Relaxed surfaces of FeMg2Ti3N6 (P21/m)

Miller indices refer to the conventional cell with roughly a = 15.6 Å, b = 3.0 Å, c = 6.0 Å, beta = 125.2°. A slab's termination, or an adsorbate's site, needn't be the most stable one. Unless it was free, the lattice is the bulk crystal's, which may come from another functional.

A (100) slab (4 Fe, 8 Mg, 24 N and 12 Ti atoms), relaxed in r2SCAN with the first 24 atoms held:
48
Lattice="3.0048 0 0 0 12.0864 0 0 0 25.4461" pbc="T T F"
N 0.751 2.269 6.057
N 0.751 8.312 6.057
Fe 2.254 3.809 6.243
N 0.751 5.439 6.177
Fe 2.254 9.852 6.243
N 0.751 11.482 6.177
Ti 2.254 0.883 6.258
Ti 2.254 6.927 6.258
N 2.254 0.778 8.188
Fe 0.751 2.406 8.227
Ti 0.751 5.308 8.232
N 2.254 6.821 8.188
Fe 0.751 8.449 8.227
Ti 0.751 11.351 8.232
N 2.254 3.918 8.301
N 2.254 9.961 8.301
N 0.751 5.293 10.326
N 0.751 11.336 10.326
Mg 2.254 0.84 10.385
N 0.751 2.423 10.425
Ti 2.254 3.849 10.369
Mg 2.254 6.883 10.385
N 0.751 8.466 10.425
Ti 2.254 9.892 10.369
Ti 0.751 2.361 12.501
N 2.254 3.809 12.451
Mg 0.751 5.402 12.52
Ti 0.751 8.404 12.501
N 2.254 9.852 12.451
Mg 0.751 11.445 12.52
N 2.254 0.949 12.578
N 2.254 6.992 12.578
N 0.751 2.328 14.595
Mg 2.254 3.913 14.637
N 0.751 8.371 14.595
Mg 2.254 9.956 14.637
Ti 2.254 0.96 14.711
N 0.751 5.492 14.733
Ti 2.254 7.003 14.711
N 0.751 11.535 14.733
N 2.254 0.842 16.72
Ti 0.751 5.386 16.669
N 2.254 6.885 16.72
Ti 0.751 11.429 16.669
Mg 0.751 2.455 16.833
Mg 0.751 8.498 16.833
N 2.254 4.056 16.859
N 2.254 10.099 16.859

A (100) slab (4 Fe, 8 Mg, 24 N and 12 Ti atoms), relaxed in r2SCAN with the first 24 atoms held:
48
Lattice="3.0048 0 0 0 12.0864 0 0 0 25.4461" pbc="T T F"
Mg 0.751 2.452 6.111
N 2.254 4.055 6.086
Mg 0.751 8.495 6.111
N 2.254 10.099 6.086
N 2.254 0.84 6.225
N 2.254 6.883 6.225
Ti 0.751 5.39 6.273
Ti 0.751 11.433 6.273
Ti 2.254 0.949 8.245
N 0.751 5.492 8.213
Ti 2.254 6.993 8.245
N 0.751 11.535 8.213
Mg 2.254 3.915 8.296
Mg 2.254 9.958 8.296
N 0.751 2.331 8.35
N 0.751 8.374 8.35
N 2.254 0.942 10.364
Ti 0.751 2.381 10.419
Mg 0.751 5.393 10.434
N 2.254 6.985 10.364
Ti 0.751 8.424 10.419
Mg 0.751 11.436 10.434
N 2.254 3.804 10.491
N 2.254 9.847 10.491
N 0.751 2.422 12.516
N 0.751 8.465 12.516
Mg 2.254 0.837 12.566
Ti 2.254 3.849 12.564
N 0.751 5.296 12.627
Mg 2.254 6.88 12.566
Ti 2.254 9.893 12.564
N 0.751 11.34 12.627
N 2.254 3.912 14.642
N 2.254 9.955 14.642
Fe 0.751 2.403 14.719
Ti 0.751 5.3 14.715
Fe 0.751 8.446 14.719
Ti 0.751 11.343 14.715
N 2.254 0.774 14.759
N 2.254 6.817 14.759
Ti 2.254 0.877 16.687
Fe 2.254 3.801 16.701
Ti 2.254 6.921 16.687
Fe 2.254 9.845 16.701
N 0.751 5.433 16.769
N 0.751 11.476 16.769
N 0.751 2.263 16.889
N 0.751 8.306 16.889

A (100) slab with H added as an adsorbate (8 Fe, 1 H, 16 Mg, 48 N and 24 Ti atoms, net moment 0.1 μB), relaxed in r2SCAN with the first 48 atoms held:
97
Lattice="6.0095 0 0 0 12.0864 0 0 0 25.4461" pbc="T T F"
N 0.751 2.269 6.057
N 3.756 2.269 6.057
N 0.751 8.312 6.057
N 3.756 8.312 6.057
Fe 2.254 3.809 6.243
Fe 5.258 3.809 6.243
N 0.751 5.439 6.177
N 3.756 5.439 6.177
Fe 2.254 9.852 6.243
Fe 5.258 9.852 6.243
N 0.751 11.482 6.177
N 3.756 11.482 6.177
Ti 2.254 0.883 6.258
Ti 5.258 0.883 6.258
Ti 2.254 6.927 6.258
Ti 5.258 6.927 6.258
N 2.254 0.778 8.188
N 5.258 0.778 8.188
Fe 0.751 2.406 8.227
Fe 3.756 2.406 8.227
Ti 0.751 5.308 8.232
Ti 3.756 5.308 8.232
N 2.254 6.821 8.188
N 5.258 6.821 8.188
Fe 0.751 8.449 8.227
Fe 3.756 8.449 8.227
Ti 0.751 11.351 8.232
Ti 3.756 11.351 8.232
N 2.254 3.918 8.301
N 5.258 3.918 8.301
N 2.254 9.961 8.301
N 5.258 9.961 8.301
N 0.751 5.293 10.326
N 3.756 5.293 10.326
N 0.751 11.336 10.326
N 3.756 11.336 10.326
Mg 2.254 0.84 10.385
Mg 5.258 0.84 10.385
N 0.751 2.423 10.425
N 3.756 2.423 10.425
Ti 2.254 3.849 10.369
Ti 5.258 3.849 10.369
Mg 2.254 6.883 10.385
Mg 5.258 6.883 10.385
N 0.751 8.466 10.425
N 3.756 8.466 10.425
Ti 2.254 9.892 10.369
Ti 5.258 9.892 10.369
Ti 0.766 2.396 12.46
Ti 3.743 2.396 12.46
N 2.254 3.804 12.476
N 5.259 3.806 12.464
Mg 0.751 5.408 12.518
Mg 3.758 5.408 12.518
Ti 0.753 8.417 12.477
Ti 3.757 8.417 12.477
N 2.254 9.855 12.469
N 5.259 9.852 12.467
Mg 0.758 11.431 12.505
Mg 3.751 11.431 12.505
N 2.255 0.941 12.592
N 5.259 0.924 12.599
N 2.255 6.989 12.587
N 5.259 6.989 12.593
Ti 5.26 0.984 14.574
N 0.745 2.32 14.606
N 3.765 2.32 14.606
Mg 2.255 3.917 14.649
Mg 5.26 3.915 14.643
N 0.758 8.384 14.619
N 3.752 8.384 14.619
Mg 2.255 9.941 14.622
Mg 5.26 9.946 14.644
Ti 2.255 0.973 14.671
N 0.75 5.493 14.729
N 3.759 5.493 14.729
Ti 2.256 7.003 14.689
Ti 5.26 6.997 14.676
N 0.761 11.524 14.754
N 3.749 11.524 14.754
Ti 0.682 11.535 16.65
N 2.255 0.82 16.742
Ti 0.753 5.395 16.664
Ti 3.755 5.395 16.664
N 2.256 6.866 16.727
N 5.261 6.873 16.732
Ti 3.83 11.534 16.65
N 5.26 0.826 16.778
Mg 0.755 2.473 16.835
Mg 3.756 2.473 16.835
Mg 0.724 8.458 16.812
Mg 3.787 8.458 16.812
N 2.256 4.045 16.856
N 5.261 4.044 16.858
N 5.26 10.123 16.868
N 2.256 10.026 17.047
H 2.254 10.049 18.075

A (100) slab with OH added as an adsorbate (8 Fe, 1 H, 16 Mg, 48 N, 1 O and 24 Ti atoms, net moment 0.7 μB), relaxed in r2SCAN with the first 48 atoms held:
98
Lattice="6.0095 0 0 0 12.0864 0 0 0 25.4461" pbc="T T F"
Mg 0.751 2.452 6.111
Mg 3.756 2.452 6.111
N 2.254 4.055 6.086
N 5.258 4.055 6.086
Mg 0.751 8.495 6.111
Mg 3.756 8.495 6.111
N 2.254 10.099 6.086
N 5.258 10.099 6.086
N 2.254 0.84 6.225
N 5.258 0.84 6.225
N 2.254 6.883 6.225
N 5.258 6.883 6.225
Ti 0.751 5.39 6.273
Ti 3.756 5.39 6.273
Ti 0.751 11.433 6.273
Ti 3.756 11.433 6.273
Ti 2.254 0.949 8.245
Ti 5.258 0.949 8.245
N 0.751 5.492 8.213
N 3.756 5.492 8.213
Ti 2.254 6.993 8.245
Ti 5.258 6.993 8.245
N 0.751 11.535 8.213
N 3.756 11.535 8.213
Mg 2.254 3.915 8.296
Mg 5.258 3.915 8.296
Mg 2.254 9.958 8.296
Mg 5.258 9.958 8.296
N 0.751 2.331 8.35
N 3.756 2.331 8.35
N 0.751 8.374 8.35
N 3.756 8.374 8.35
N 2.254 0.942 10.364
N 5.258 0.942 10.364
Ti 0.751 2.381 10.419
Ti 3.756 2.381 10.419
Mg 0.751 5.393 10.434
Mg 3.756 5.393 10.434
N 2.254 6.985 10.364
N 5.258 6.985 10.364
Ti 0.751 8.424 10.419
Ti 3.756 8.424 10.419
Mg 0.751 11.436 10.434
Mg 3.756 11.436 10.434
N 2.254 3.804 10.491
N 5.258 3.804 10.491
N 2.254 9.847 10.491
N 5.258 9.847 10.491
N 0.751 2.422 12.514
N 3.757 2.422 12.514
N 0.753 8.467 12.521
N 3.754 8.467 12.52
Ti 2.254 9.938 12.527
Mg 2.254 0.846 12.571
Mg 5.259 0.829 12.573
Ti 5.258 3.842 12.567
Ti 2.253 3.855 12.559
N 0.751 5.297 12.625
N 3.756 5.297 12.625
Mg 2.254 6.892 12.566
Mg 5.258 6.874 12.565
Ti 5.257 9.869 12.589
N 0.763 11.336 12.629
N 3.745 11.336 12.628
N 2.253 3.912 14.642
N 5.258 3.914 14.639
N 5.258 9.969 14.64
Fe 0.749 2.399 14.72
Fe 3.759 2.399 14.719
Ti 0.759 5.306 14.71
Ti 3.747 5.306 14.713
N 2.254 6.814 14.741
Fe 0.761 8.456 14.717
Fe 3.743 8.456 14.722
N 2.255 9.953 14.66
Ti 0.77 11.333 14.735
Ti 3.74 11.332 14.738
N 2.255 0.785 14.759
N 5.261 0.781 14.766
N 5.256 6.817 14.765
Ti 2.26 0.91 16.694
Ti 5.263 0.865 16.689
Fe 2.249 3.837 16.709
Fe 5.255 3.786 16.698
Ti 5.262 6.867 16.694
Ti 2.253 6.989 16.673
Fe 5.253 9.798 16.682
N 0.743 5.436 16.766
N 3.759 5.436 16.765
N 0.741 8.301 16.845
N 0.75 11.494 16.753
N 3.763 11.503 16.751
N 0.753 2.278 16.889
N 3.756 2.279 16.888
N 3.756 8.307 16.867
Fe 2.235 9.953 17.213
O 2.199 10.033 19.043
H 2.937 9.67 19.539

A (100) slab with OH added as an adsorbate (8 Fe, 1 H, 16 Mg, 48 N, 1 O and 24 Ti atoms, net moment 0.1 μB), relaxed in r2SCAN with the first 48 atoms held:
98
Lattice="6.0095 0 0 0 12.0864 0 0 0 25.4461" pbc="T T F"
N 0.751 2.269 6.057
N 3.756 2.269 6.057
N 0.751 8.312 6.057
N 3.756 8.312 6.057
Fe 2.254 3.809 6.243
Fe 5.258 3.809 6.243
N 0.751 5.439 6.177
N 3.756 5.439 6.177
Fe 2.254 9.852 6.243
Fe 5.258 9.852 6.243
N 0.751 11.482 6.177
N 3.756 11.482 6.177
Ti 2.254 0.883 6.258
Ti 5.258 0.883 6.258
Ti 2.254 6.927 6.258
Ti 5.258 6.927 6.258
N 2.254 0.778 8.188
N 5.258 0.778 8.188
Fe 0.751 2.406 8.227
Fe 3.756 2.406 8.227
Ti 0.751 5.308 8.232
Ti 3.756 5.308 8.232
N 2.254 6.821 8.188
N 5.258 6.821 8.188
Fe 0.751 8.449 8.227
Fe 3.756 8.449 8.227
Ti 0.751 11.351 8.232
Ti 3.756 11.351 8.232
N 2.254 3.918 8.301
N 5.258 3.918 8.301
N 2.254 9.961 8.301
N 5.258 9.961 8.301
N 0.751 5.293 10.326
N 3.756 5.293 10.326
N 0.751 11.336 10.326
N 3.756 11.336 10.326
Mg 2.254 0.84 10.385
Mg 5.258 0.84 10.385
N 0.751 2.423 10.425
N 3.756 2.423 10.425
Ti 2.254 3.849 10.369
Ti 5.258 3.849 10.369
Mg 2.254 6.883 10.385
Mg 5.258 6.883 10.385
N 0.751 8.466 10.425
N 3.756 8.466 10.425
Ti 2.254 9.892 10.369
Ti 5.258 9.892 10.369
N 2.243 3.82 12.429
N 5.27 3.821 12.426
N 2.257 9.854 12.428
N 5.259 9.853 12.427
N 2.258 0.957 12.542
N 5.252 0.954 12.548
Ti 0.756 2.352 12.538
Mg 0.752 5.398 12.527
Mg 3.757 5.393 12.526
Ti 0.747 8.396 12.538
Ti 3.751 8.41 12.55
Mg 0.754 11.458 12.522
Mg 3.757 11.45 12.536
Ti 3.756 2.314 12.601
N 2.25 6.998 12.572
N 5.258 6.999 12.573
N 0.751 2.327 14.593
N 3.761 2.349 14.568
Mg 2.258 3.892 14.639
Mg 5.264 3.895 14.638
N 0.751 8.383 14.589
N 3.752 8.377 14.584
N 0.763 5.497 14.734
N 3.768 5.499 14.735
Ti 2.237 6.996 14.734
Ti 5.238 6.993 14.733
Mg 2.232 9.993 14.687
Mg 5.295 9.992 14.675
N 3.772 11.528 14.738
N 0.765 11.577 14.667
Ti 2.184 0.868 14.771
Ti 5.297 0.887 14.754
N 2.251 0.859 16.719
N 5.195 0.858 16.708
Ti 0.785 5.375 16.674
Ti 3.791 5.376 16.676
N 2.224 6.889 16.714
N 5.228 6.887 16.713
Ti 3.842 11.433 16.689
Mg 3.732 2.443 16.814
Mg 0.723 8.509 16.845
Mg 3.736 8.511 16.845
N 5.232 10.081 16.847
Mg 0.728 2.438 16.868
N 2.24 4.059 16.857
N 5.246 4.06 16.858
N 2.24 10.092 16.886
Ti 0.839 11.431 17.087
O 0.723 11.709 18.928
H 1.49 11.55 19.483

A (100) slab (8 Fe, 16 Mg, 48 N and 24 Ti atoms), relaxed in r2SCAN with the first 48 atoms held:
96
Lattice="6.0095 0 0 0 12.0864 0 0 0 25.4461" pbc="T T F"
Mg 0.751 2.452 6.111
Mg 3.756 2.452 6.111
N 2.254 4.055 6.086
N 5.258 4.055 6.086
Mg 0.751 8.495 6.111
Mg 3.756 8.495 6.111
N 2.254 10.099 6.086
N 5.258 10.099 6.086
N 2.254 0.84 6.225
N 5.258 0.84 6.225
N 2.254 6.883 6.225
N 5.258 6.883 6.225
Ti 0.751 5.39 6.273
Ti 3.756 5.39 6.273
Ti 0.751 11.433 6.273
Ti 3.756 11.433 6.273
Ti 2.254 0.949 8.245
Ti 5.258 0.949 8.245
N 0.751 5.492 8.213
N 3.756 5.492 8.213
Ti 2.254 6.993 8.245
Ti 5.258 6.993 8.245
N 0.751 11.535 8.213
N 3.756 11.535 8.213
Mg 2.254 3.915 8.296
Mg 5.258 3.915 8.296
Mg 2.254 9.958 8.296
Mg 5.258 9.958 8.296
N 0.751 2.331 8.35
N 3.756 2.331 8.35
N 0.751 8.374 8.35
N 3.756 8.374 8.35
N 2.254 0.942 10.364
N 5.258 0.942 10.364
Ti 0.751 2.381 10.419
Ti 3.756 2.381 10.419
Mg 0.751 5.393 10.434
Mg 3.756 5.393 10.434
N 2.254 6.985 10.364
N 5.258 6.985 10.364
Ti 0.751 8.424 10.419
Ti 3.756 8.424 10.419
Mg 0.751 11.436 10.434
Mg 3.756 11.436 10.434
N 2.254 3.804 10.491
N 5.258 3.804 10.491
N 2.254 9.847 10.491
N 5.258 9.847 10.491
N 0.755 2.425 12.514
N 3.759 2.424 12.513
N 0.755 8.468 12.515
N 3.759 8.468 12.515
Mg 2.259 0.841 12.566
Mg 5.263 0.841 12.566
Ti 2.245 3.848 12.563
Ti 5.25 3.851 12.563
N 0.754 5.299 12.628
N 3.76 5.299 12.627
Mg 2.258 6.884 12.566
Mg 5.264 6.883 12.565
Ti 2.245 9.896 12.562
Ti 5.249 9.889 12.565
N 0.756 11.343 12.629
N 3.759 11.342 12.628
N 2.257 3.917 14.64
N 5.262 3.917 14.641
N 2.257 9.959 14.641
N 5.262 9.962 14.64
Fe 0.757 2.404 14.727
Fe 3.761 2.405 14.727
Ti 0.751 5.305 14.712
Ti 3.753 5.306 14.712
Fe 0.754 8.449 14.728
Fe 3.764 8.445 14.725
Ti 3.755 11.347 14.716
Ti 0.749 11.352 14.711
N 2.262 0.781 14.759
N 5.267 0.78 14.759
N 2.262 6.822 14.757
N 5.267 6.824 14.758
Ti 2.288 0.877 16.691
Ti 5.292 0.884 16.692
Fe 2.208 3.799 16.7
Fe 5.211 3.804 16.7
Ti 2.287 6.921 16.691
Ti 5.292 6.921 16.691
Fe 2.202 9.845 16.702
Fe 5.209 9.849 16.699
N 0.743 5.437 16.77
N 3.749 5.436 16.77
N 0.745 11.478 16.769
N 3.75 11.48 16.77
N 0.749 2.265 16.897
N 3.755 2.264 16.9
N 0.747 8.308 16.896
N 3.75 8.309 16.894
